Relaxed structures from a DFT study of these cases:
- solid Ti(C5Me5)(C3H3N2)3 (C3H3N2 has SMILES c1cn[n-]c1); molecular crystal, 4 formula units per primitive cell
- gaseous Ti(C5Me5)(C3H3N2)3 (C3H3N2 has SMILES c1cn[n-]c1); 4 formula units per primitive cell

They can include metastable forms, forms that only their symmetry keeps from distorting, and reference structures, such as a clean host or a free molecule. Many lattices were held, and may come from another functional.

The crystal (TiC19H24N6), relaxed in rev-vdW-DF2 with the lattice free:
{"group": "C2/c", "cell": {"a": 17.968, "b": 13.142, "c": 16.485, "beta": 108.35}, "sites": [["C", "8f", 0.0469, 0.0432, 0.6673], ["C", "8f", 0.077, 0.449, 0.6423], ["C", "8f", 0.088, 0.3732, 0.5875], ["C", "8f", 0.0924, 0.0791, 0.6177], ["C", "8f", 0.0926, 0.3026, 0.3557], ["C", "8f", 0.0935, 0.03, 0.222], ["C", "8f", 0.0987, 0.2729, 0.8269], ["C", "8f", 0.1002, 0.1893, 0.058], ["C", "8f", 0.105, 0.3922, 0.3169], ["C", "8f", 0.1414, 0.4397, 0.976], ["C", "8f", 0.1612, 0.3291, 0.6308], ["C", "8f", 0.1665, 0.281, 0.4151], ["C", "8f", 0.1757, 0.0316, 0.9587], ["C", "8f", 0.1791, 0.3098, 0.8757], ["C", "8f", 0.186, 0.1732, 0.0732], ["C", "8f", 0.1976, 0.3855, 0.9411], ["C", "8f", 0.2193, 0.1025, 0.0284], ["C", "8f", 0.2394, 0.3098, 0.1912], ["C", "8f", 0.2484, 0.2274, 0.1325], ["H", "8f", 0.0117, 0.0677, 0.8356], ["H", "8f", 0.0294, 0.4965, 0.1336], ["H", "8f", 0.0382, 0.2596, 0.3422], ["H", "8f", 0.0497, 0.3544, 0.5237], ["H", "8f", 0.0538, 0.3309, 0.8239], ["H", "8f", 0.0641, 0.4367, 0.2672], ["H", "8f", 0.068, 0.1167, 0.0509], ["H", "8f", 0.0742, 0.2331, 0.9986], ["H", "8f", 0.0792, 0.1363, 0.5675], ["H", "8f", 0.0821, 0.0778, 0.2708], ["H", "8f", 0.0833, 0.4466, 0.928], ["H", "8f", 0.0834, 0.205, 0.8579], ["H", "8f", 0.0895, 0.2321, 0.1107], ["H", "8f", 0.0942, 0.251, 0.761], ["H", "8f", 0.1154, 0.0187, 0.9596], ["H", "8f", 0.1339, 0.3977, 0.0309], ["H", "8f", 0.1622, 0.4836, 0.4984], ["H", "8f", 0.1724, 0.0627, 0.8954], ["H", "8f", 0.1843, 0.2173, 0.4595], ["H", "8f", 0.1933, 0.268, 0.6119], ["H", "8f", 0.1945, 0.2914, 0.2216], ["H", "8f", 0.2053, 0.0428, 0.4657], ["H", "8f", 0.2054, 0.1759, 0.7575], ["H", "8f", 0.2215, 0.382, 0.1561], ["N", "8f", 0.1398, 0.4495, 0.7136], ["N", "8f", 0.1617, 0.0308, 0.6428], ["N", "8f", 0.1624, 0.0354, 0.206], ["N", "8f", 0.1814, 0.4211, 0.3513], ["N", "8f", 0.1903, 0.3769, 0.7062], ["N", "8f", 0.2195, 0.3523, 0.4126], ["Ti", "8f", 0.2361, 0.4458, 0.824]]}

A free molecule (19 C, 24 H, 6 N and 1 Ti atoms), relaxed in rev-vdW-DF2:
50
pbc="F F F"
H -3.68 3.216 1.339
H -2.84 2.34 3.829
H 0.906 -4.17 3.376
H -3.639 -1.69 -3.631
H -1.05 0.355 3.227
H -0.154 -1.694 3.965
H 1.195 -4.128 0.625
H -3.493 0.657 -2.147
H -1.534 -3.2 -2.674
H 1.556 0.477 -3.849
H 1.127 -1.164 -3.317
H -0.138 0.068 -3.506
H 0.223 3.467 -1.933
H -0.643 2.18 -2.806
H -1.22 2.702 -1.201
H 2.228 -2.288 -1.648
H 3.683 -1.27 -1.604
H 3.076 -2.018 -0.109
H 1.571 3.513 0.94
H -0.175 3.155 0.979
H 0.912 2.413 2.172
H 2.758 -0.919 1.846
H 3.71 0.556 1.567
H 2.221 0.627 2.535
N -2.367 1.749 0.595
C -2.959 2.437 1.582
C -2.53 1.991 2.848
C 0.669 -3.363 2.689
C -2.916 -1.42 -2.868
C -1.63 0.978 2.555
C 0.129 -2.109 3.002
C 0.821 -3.358 1.293
C -2.86 -0.225 -2.13
C -1.852 -2.201 -2.391
N -1.544 0.836 1.199
N -0.029 -1.413 1.86
N 0.393 -2.174 0.829
N -1.83 -0.313 -1.279
N -1.216 -1.509 -1.428
C 0.898 -0.099 -3.176
C -0.321 2.515 -1.81
C 2.768 -1.539 -1.048
C 0.824 2.719 1.121
C 2.682 0.162 1.652
C 1.106 0.328 -1.758
C 0.557 1.498 -1.153
C 1.936 -0.321 -0.798
C 1.06 1.581 0.183
C 1.902 0.451 0.409
Ti -0.287 -0.387 0.049

A free molecule (19 C, 24 H, 6 N and 1 Ti atoms), relaxed in rev-vdW-DF2:
50
pbc="F F F"
H 1.132 2.526 4.296
H 3.486 2.737 2.852
H 3.986 -3.198 -1.806
H -2.954 -2.928 3.503
H 3.049 1.102 0.693
H 1.334 -3.9 -1.461
H 4.124 -0.629 -0.805
H -1.506 -0.579 3.878
H -2.368 -3.644 0.898
H -2.84 1.343 1.408
H -3.852 1.365 -0.057
H -3.407 -0.182 0.698
H -1.126 2.79 1.449
H 0.376 3.256 0.64
H -1.188 3.784 -0.034
H -3.157 -1.56 -1.07
H -3.022 -1.008 -2.755
H -1.872 -2.201 -2.116
H 1.206 2.843 -2.538
H 1.868 2.611 -0.904
H 2.202 1.415 -2.181
H 1.416 -0.567 -3.116
H -0.066 -1.516 -3.366
H 0.119 0.07 -4.146
N 0.53 1.227 2.755
C 1.399 2.052 3.352
C 2.595 2.164 2.614
C 3.183 -2.599 -1.388
C -2.317 -2.406 2.795
C 2.387 1.337 1.52
C 1.843 -2.971 -1.219
C 3.267 -1.292 -0.882
C -1.595 -1.224 3.01
C -2.028 -2.785 1.471
N 1.144 0.775 1.617
N 1.19 -1.946 -0.644
N 2.052 -0.924 -0.441
N -0.925 -0.941 1.881
N -1.184 -1.881 0.948
C -3.038 0.826 0.459
C -0.665 2.948 0.466
C -2.443 -1.295 -1.86
C 1.435 2.085 -1.767
C 0.323 -0.499 -3.222
C -1.813 0.78 -0.4
C -0.743 1.723 -0.383
C -1.547 -0.175 -1.436
C 0.196 1.337 -1.389
C -0.31 0.177 -2.049
Ti 0.128 -0.422 0.23
